Relaxed surfaces of BiAlO3 (R3c)

Miller indices refer to the conventional cell with roughly a = 5.4 Å, c = 13.4 Å. A slab's termination, or an adsorbate's site, needn't be the most stable one. Unless it was free, the lattice is the bulk crystal's, which may come from another functional.

A (0001) slab (12 Al, 12 Bi and 36 O atoms), relaxed in r2SCAN with the first 26 atoms held:
60
Lattice="5.3726 0 0 0 9.3057 0 0 0 27.8176" pbc="T T F"
O 0.199 1.499 11.683
O 3.885 3.731 11.683
O 1.288 4.076 11.683
O 2.886 6.152 11.683
O 1.198 8.383 11.683
O 3.975 8.729 11.683
Bi 2.686 1.551 12.194
Bi 0 6.204 12.194
Al 0 0 12.961
Al 2.686 4.653 12.961
O 1.488 0.629 13.909
O 4.084 0.974 13.909
O 2.487 3.05 13.909
O 4.174 5.282 13.909
O 1.398 5.627 13.909
O 5.173 7.703 13.909
Bi 0 3.102 14.42
Bi 2.686 7.755 14.42
Al 2.686 1.551 15.188
Al 0 6.204 15.188
O 1.198 2.18 16.135
O 3.975 2.525 16.135
O 0.199 4.601 16.135
O 3.885 6.832 16.135
O 1.288 7.178 16.135
O 2.886 9.254 16.135
O 1.441 1.368 7.146
O 0.626 6.154 7.063
Bi 2.353 7.189 7.432
Bi 0.113 2.974 7.559
O 3.512 5.502 7.709
Al 2.393 1.385 8.605
Al 5.087 6.036 8.564
O 4.012 2.028 8.708
O 1.267 2.538 9.44
O 1.509 6.805 9.427
O 5.133 4.502 9.496
O 2.446 9.234 9.527
O 4.201 7.232 9.559
Bi 2.691 4.693 9.926
Bi 5.347 9.16 9.977
Al 2.694 7.762 10.679
Al 0.063 3.155 10.822
Bi 2.534 4.664 16.392
Bi 0.173 0.018 16.729
Al 2.724 7.592 17.436
Al 0.103 3.103 17.504
O 1.755 3.563 18.172
O 2.675 5.952 18.212
O 5.173 1.506 18.297
O 4.118 8.344 18.417
O 1.438 8.473 18.456
O 4.502 3.938 18.99
Al 2.811 4.526 19.2
Bi 3.586 0.873 19.518
Al 0.137 8.008 19.595
O 0.178 6.466 20.32
O 4.985 9.28 20.701
O 2.218 4.374 20.809
Bi 0.157 4.564 20.905
